Relaxed structures from a DFT study of cyclo[C(CH2CH3)(SiCl)CHCHCHCH] adsorbed on Ni-terminated δ-Ni2Si(100) (axes b < a < c)

They can include metastable forms and reference structures, such as a clean host or a free molecule. Learned potentials proposed many of the starting structures, and made any amorphous part.

A slab (C7ClH9Ni48Si25), relaxed in rev-vdW-DF2 with the first 32 atoms held:
90
Lattice="10.2355 0 0 -0.551 10.2207 0 0 0 25" pbc="T T F"
Ni 0.311 1.679 6
Ni 7.85 4.234 6
Ni 5.154 6.789 6
Ni 2.457 9.344 6
Ni 4.737 0.949 6.646
Ni 2.041 3.504 6.646
Ni 9.58 6.059 6.646
Ni 6.883 8.614 6.646
Si 9.008 0.055 6.872
Si 6.311 2.61 6.872
Si 3.615 5.165 6.872
Si 0.918 7.72 6.872
Si 2.542 1.332 7.232
Si -0.155 3.887 7.232
Si 7.384 6.443 7.232
Si 4.687 8.998 7.232
Ni 8.507 2.226 7.459
Ni 5.81 4.782 7.459
Ni 3.114 7.337 7.459
Ni 0.417 9.892 7.459
Ni 6.777 0.401 8.104
Ni 4.081 2.956 8.104
Ni 1.384 5.511 8.104
Ni 8.923 8.067 8.104
Ni 0.762 2.154 8.508
Ni 8.3 4.709 8.508
Ni 5.604 7.264 8.508
Ni 2.907 9.819 8.508
Ni 9.268 0.329 9.154
Ni 6.571 2.884 9.154
Ni 3.874 5.439 9.154
Ni 1.178 7.994 9.154
Si 4.983 1.208 9.203
Si 2.289 3.795 9.358
Si 9.84 6.335 9.352
Si 7.16 8.877 9.358
Si 8.746 2.471 9.758
Si 6.042 5.034 9.757
Si 3.347 7.569 9.805
Si 0.637 10.138 9.805
Ni 2.768 1.596 9.877
Ni 0.078 4.136 9.947
Ni 7.619 6.689 9.947
Ni 4.939 9.238 9.877
Ni 1.794 5.959 10.539
Ni 9.347 8.5 10.539
Ni 7.292 0.801 10.607
Ni 4.452 3.491 10.607
Ni 7.89 4.276 10.982
Ni 0.265 1.721 11.081
Ni 5.198 6.744 11.082
Ni 2.453 9.341 11.092
Ni 4.685 0.894 11.375
Ni 2.05 3.447 11.601
Ni 9.565 6.043 11.581
Ni 6.826 8.621 11.601
Si 6.237 2.531 11.782
Si 2.518 1.285 12.174
Si 4.642 8.971 12.174
Si 8.88 0.026 12.325
Si -0.145 3.862 12.278
Si 3.593 5.036 12.325
Si 7.359 6.451 12.277
Ni 3.098 7.266 12.252
Si 0.856 7.655 12.308
Ni 0.347 9.873 12.251
Ni 8.419 2.297 12.417
Ni 5.886 4.698 12.418
Ni 1.376 5.463 12.89
Ni 8.875 8.056 12.889
Ni 6.573 0.51 12.994
Ni 4.201 2.758 12.995
Si 7.322 3.675 13.917
C 5.336 0.503 14.739
C 4.26 1.524 14.739
C 6.568 1.15 14.961
H 3.226 1.263 14.967
C 4.842 2.787 14.963
H 4.579 9.677 14.966
Cl 8.543 4.967 15.126
C 6.331 2.629 15.232
H 7.453 0.657 15.369
H 4.304 3.646 15.371
C 6.656 2.968 16.709
H 7.739 2.832 16.864
H 6.46 4.041 16.868
H 6.086 1.067 17.64
H 4.793 2.284 17.641
C 5.879 2.142 17.738
H 6.165 2.446 18.755

A slab (C7ClH9Ni48Si25), relaxed in rev-vdW-DF2 with the first 32 atoms held:
90
Lattice="10.2355 0 0 -0.551 10.2207 0 0 0 25" pbc="T T F"
Ni 0.311 1.679 6
Ni 7.85 4.234 6
Ni 5.154 6.789 6
Ni 2.457 9.344 6
Ni 4.737 0.949 6.646
Ni 2.041 3.504 6.646
Ni 9.58 6.059 6.646
Ni 6.883 8.614 6.646
Si 9.008 0.055 6.872
Si 6.311 2.61 6.872
Si 3.615 5.165 6.872
Si 0.918 7.72 6.872
Si 2.542 1.332 7.232
Si -0.155 3.887 7.232
Si 7.384 6.443 7.232
Si 4.687 8.998 7.232
Ni 8.507 2.226 7.459
Ni 5.81 4.782 7.459
Ni 3.114 7.337 7.459
Ni 0.417 9.892 7.459
Ni 6.777 0.401 8.104
Ni 4.081 2.956 8.104
Ni 1.384 5.511 8.104
Ni 8.923 8.067 8.104
Ni 0.762 2.154 8.508
Ni 8.3 4.709 8.508
Ni 5.604 7.264 8.508
Ni 2.907 9.819 8.508
Ni 9.268 0.329 9.154
Ni 6.571 2.884 9.154
Ni 3.874 5.439 9.154
Ni 1.178 7.994 9.154
Si 4.984 1.207 9.203
Si 2.29 3.795 9.354
Si 9.839 6.336 9.351
Si 7.16 8.876 9.362
Si 8.745 2.469 9.757
Si 6.043 5.035 9.758
Si 3.347 7.568 9.805
Si 0.637 10.139 9.805
Ni 2.77 1.597 9.876
Ni 0.079 4.136 9.938
Ni 4.938 9.236 9.878
Ni 7.619 6.688 9.954
Ni 1.793 5.958 10.539
Ni 9.347 8.501 10.538
Ni 7.287 0.8 10.607
Ni 4.455 3.496 10.608
Ni 7.893 4.273 10.982
Ni 0.258 1.718 11.086
Ni 5.2 6.75 11.078
Ni 2.454 9.339 11.092
Ni 4.688 0.891 11.376
Ni 2.048 3.446 11.595
Ni 9.564 6.044 11.581
Ni 6.827 8.623 11.607
Si 6.233 2.534 11.784
Si 2.515 1.282 12.169
Si 4.645 8.975 12.18
Si 8.881 0.028 12.325
Si -0.148 3.862 12.262
Si 3.591 5.034 12.325
Si 7.359 6.454 12.291
Ni 3.1 7.265 12.251
Si 0.858 7.653 12.309
Ni 0.347 9.87 12.252
Ni 8.411 2.297 12.417
Ni 5.887 4.706 12.422
Ni 1.375 5.46 12.888
Ni 8.877 8.057 12.891
Ni 6.577 0.519 13.006
Ni 4.191 2.752 12.985
Si 7.313 3.689 13.918
C 4.263 1.501 14.739
C 5.363 0.509 14.753
H 3.231 1.216 14.949
C 6.575 1.193 14.973
C 4.806 2.782 14.951
H 4.634 9.682 14.996
Cl 8.69 4.833 15.113
C 6.296 2.669 15.234
H 4.232 3.627 15.332
H 7.473 0.731 15.39
H 6.367 5.156 16.575
C 6.582 2.98 16.727
H 7.669 2.917 16.889
C 6.055 4.327 17.226
H 6.125 2.169 17.324
H 4.957 4.335 17.29
H 6.444 4.533 18.233

A slab (C7ClH9Ni48Si25), relaxed in rev-vdW-DF2 with the first 32 atoms held:
90
Lattice="10.2355 0 0 -0.551 10.2207 0 0 0 25" pbc="T T F"
Ni 0.311 1.679 6
Ni 7.85 4.234 6
Ni 5.154 6.789 6
Ni 2.457 9.344 6
Ni 4.737 0.949 6.646
Ni 2.041 3.504 6.646
Ni 9.58 6.059 6.646
Ni 6.883 8.614 6.646
Si 9.008 0.055 6.872
Si 6.311 2.61 6.872
Si 3.615 5.165 6.872
Si 0.918 7.72 6.872
Si 2.542 1.332 7.232
Si -0.155 3.887 7.232
Si 7.384 6.443 7.232
Si 4.687 8.998 7.232
Ni 8.507 2.226 7.459
Ni 5.81 4.782 7.459
Ni 3.114 7.337 7.459
Ni 0.417 9.892 7.459
Ni 6.777 0.401 8.104
Ni 4.081 2.956 8.104
Ni 1.384 5.511 8.104
Ni 8.923 8.067 8.104
Ni 0.762 2.154 8.508
Ni 8.3 4.709 8.508
Ni 5.604 7.264 8.508
Ni 2.907 9.819 8.508
Ni 9.268 0.329 9.154
Ni 6.571 2.884 9.154
Ni 3.874 5.439 9.154
Ni 1.178 7.994 9.154
Si 4.987 1.228 9.344
Si 9.85 6.324 9.322
Si 7.138 8.885 9.297
Si 2.298 3.772 9.358
Si 8.754 2.488 9.712
Si 6.049 5.031 9.785
Si 3.354 7.589 9.784
Si 0.653 10.151 9.77
Ni 0.083 4.129 9.94
Ni 7.636 6.699 9.896
Ni 4.939 9.265 9.928
Ni 2.768 1.576 9.959
Ni 4.467 3.427 10.512
Ni 1.828 5.937 10.524
Ni 7.237 0.939 10.649
Ni 9.404 8.523 10.595
Ni 5.213 6.856 11.037
Ni 2.457 9.382 11.048
Ni 0.235 1.681 11.07
Ni 7.887 4.162 11.076
Ni 9.533 6.024 11.544
Ni 6.885 8.607 11.528
Ni 4.743 0.894 11.578
Ni 1.996 3.448 11.596
Si 8.96 0.029 11.979
Si 6.261 2.568 12.053
Si 0.874 7.641 12.114
Ni 5.758 4.769 12.197
Si 7.35 6.403 12.199
Ni 3.112 7.299 12.212
Si 2.543 1.3 12.304
Si -0.181 3.862 12.258
Si 3.521 5.074 12.299
Si 4.702 8.975 12.266
Ni 0.425 9.876 12.419
Ni 8.506 2.228 12.699
Ni 4.075 2.906 12.852
Ni 1.33 5.486 12.866
Ni 8.861 8.017 12.96
Ni 6.806 0.322 13.056
Si 9.586 9.767 14.294
C 7.602 2.51 14.61
H 7.27 3.549 14.634
C 6.7 1.365 14.836
C 8.938 2.077 14.752
H 5.634 1.466 15.044
H 9.767 2.75 14.973
C 7.486 0.225 15.083
C 8.932 0.658 15.291
Cl 9.254 7.83 15.301
H 6.566 9.513 15.513
H 1.195 0.283 16.639
H 0.767 2.003 16.749
C 9.281 0.647 16.805
C 0.499 1 17.11
H 8.497 9.869 17.207
H 8.6 1.358 17.307
H 0.687 0.971 18.193

A slab (C7ClH9Ni48Si25), relaxed in rev-vdW-DF2 with the first 32 atoms held:
90
Lattice="10.2355 0 0 -0.551 10.2207 0 0 0 25" pbc="T T F"
Ni 0.311 1.679 6
Ni 7.85 4.234 6
Ni 5.154 6.789 6
Ni 2.457 9.344 6
Ni 4.737 0.949 6.646
Ni 2.041 3.504 6.646
Ni 9.58 6.059 6.646
Ni 6.883 8.614 6.646
Si 9.008 0.055 6.872
Si 6.311 2.61 6.872
Si 3.615 5.165 6.872
Si 0.918 7.72 6.872
Si 2.542 1.332 7.232
Si -0.155 3.887 7.232
Si 7.384 6.443 7.232
Si 4.687 8.998 7.232
Ni 8.507 2.226 7.459
Ni 5.81 4.782 7.459
Ni 3.114 7.337 7.459
Ni 0.417 9.892 7.459
Ni 6.777 0.401 8.104
Ni 4.081 2.956 8.104
Ni 1.384 5.511 8.104
Ni 8.923 8.067 8.104
Ni 0.762 2.154 8.508
Ni 8.3 4.709 8.508
Ni 5.604 7.264 8.508
Ni 2.907 9.819 8.508
Ni 9.268 0.329 9.154
Ni 6.571 2.884 9.154
Ni 3.874 5.439 9.154
Ni 1.178 7.994 9.154
Si 2.311 3.769 9.321
Si 9.835 6.33 9.294
Si 7.133 8.894 9.342
Si 4.995 1.217 9.357
Si 0.665 10.152 9.713
Si 8.746 2.476 9.785
Si 6.05 5.034 9.784
Si 3.35 7.596 9.768
Ni 2.779 1.573 9.94
Ni 0.097 4.144 9.894
Ni 7.635 6.709 9.927
Ni 4.914 9.242 9.957
Ni 7.163 0.871 10.511
Ni 4.525 3.382 10.524
Ni 1.866 5.968 10.596
Ni 9.383 8.602 10.648
Ni 7.908 4.3 11.038
Ni 0.349 1.605 11.077
Ni 5.15 6.828 11.05
Ni 2.383 9.344 11.07
Ni 1.994 3.468 11.541
Ni 9.581 6.05 11.524
Ni 4.692 0.893 11.594
Ni 6.888 8.559 11.576
Si 0.871 7.69 11.981
Si 8.959 0.011 12.052
Si 3.569 5.087 12.113
Ni 8.454 2.212 12.196
Si -0.19 3.846 12.197
Ni 5.807 4.745 12.213
Si 2.515 1.305 12.258
Si 6.217 2.519 12.297
Si 7.399 6.418 12.264
Si 4.689 8.966 12.301
Ni 3.121 7.321 12.431
Ni 0.419 9.888 12.697
Ni 6.772 0.351 12.85
Ni 4.025 2.931 12.865
Ni 1.319 5.459 12.957
Ni 8.952 7.983 13.055
Si 2.044 7.203 14.308
H 9.981 0.993 14.626
C -0.482 10.172 14.602
C 8.843 9.034 14.827
C 0.849 9.728 14.754
H 2.236 0.171 14.983
H 7.776 9.143 15.03
C 9.619 7.889 15.089
Cl 1.698 5.248 15.281
C 0.83 8.312 15.298
H 9.238 6.962 15.519
C 1.224 8.297 16.807
H 2.289 8.581 16.884
H 1.149 7.259 17.169
H 1.039 0.049 17.414
H 9.555 8.953 17.659
C 0.387 9.213 17.7
H 0.714 9.117 18.745

A slab (C7ClH9Ni48Si25), relaxed in rev-vdW-DF2 with the first 32 atoms held:
90
Lattice="10.2355 0 0 -0.551 10.2207 0 0 0 25" pbc="T T F"
Ni 0.311 1.679 6
Ni 7.85 4.234 6
Ni 5.154 6.789 6
Ni 2.457 9.344 6
Ni 4.737 0.949 6.646
Ni 2.041 3.504 6.646
Ni 9.58 6.059 6.646
Ni 6.883 8.614 6.646
Si 9.008 0.055 6.872
Si 6.311 2.61 6.872
Si 3.615 5.165 6.872
Si 0.918 7.72 6.872
Si 2.542 1.332 7.232
Si -0.155 3.887 7.232
Si 7.384 6.443 7.232
Si 4.687 8.998 7.232
Ni 8.507 2.226 7.459
Ni 5.81 4.782 7.459
Ni 3.114 7.337 7.459
Ni 0.417 9.892 7.459
Ni 6.777 0.401 8.104
Ni 4.081 2.956 8.104
Ni 1.384 5.511 8.104
Ni 8.923 8.067 8.104
Ni 0.762 2.154 8.508
Ni 8.3 4.709 8.508
Ni 5.604 7.264 8.508
Ni 2.907 9.819 8.508
Ni 9.268 0.329 9.154
Ni 6.571 2.884 9.154
Ni 3.874 5.439 9.154
Ni 1.178 7.994 9.154
Si 4.988 1.212 9.311
Si 9.845 6.337 9.326
Si 7.142 8.891 9.349
Si 2.305 3.779 9.35
Si 8.764 2.494 9.711
Si 6.064 5.052 9.713
Si 3.35 7.571 9.798
Si 0.636 10.148 9.807
Ni 2.776 1.588 9.932
Ni 0.093 4.138 9.922
Ni 7.629 6.701 9.928
Ni 4.929 9.244 9.936
Ni 9.332 8.505 10.55
Ni 7.325 0.871 10.576
Ni 4.525 3.519 10.569
Ni 1.788 5.946 10.587
Ni 7.819 4.195 11.005
Ni 0.192 1.699 11.115
Ni 5.177 6.688 11.097
Ni 2.469 9.367 11.053
Ni 4.691 0.897 11.529
Ni 2.03 3.457 11.589
Ni 9.511 5.967 11.559
Ni 6.85 8.621 11.591
Si 6.256 2.543 11.849
Si 0.866 7.676 12.103
Si -0.165 3.804 12.217
Si 3.585 5.068 12.228
Si 7.268 6.448 12.198
Ni 3.094 7.293 12.236
Si 8.918 0.014 12.279
Si 2.52 1.306 12.274
Si 4.666 8.982 12.276
Ni 0.36 9.863 12.257
Ni 5.888 4.692 12.631
Ni 8.414 2.304 12.672
Ni 6.696 0.434 12.908
Ni 4.118 2.873 12.898
Ni 8.879 7.925 12.933
Ni 1.311 5.455 12.976
Si 9.374 5.968 13.937
C 7.217 2.49 14.394
C 6.123 3.514 14.373
C 8.471 3.176 14.534
C 6.724 4.815 14.493
H 5.152 3.272 14.841
C 8.206 4.653 14.833
H 7.024 1.507 14.861
H 9.329 2.703 15.022
H 6.176 5.644 14.95
Cl 0.978 5.889 15.22
C 8.341 4.828 16.384
H 8.726 6.984 16.47
H 9.358 4.524 16.674
H 7.022 6.551 16.711
H 7.649 4.106 16.853
C 8.055 6.232 16.913
H 8.202 6.26 18.003
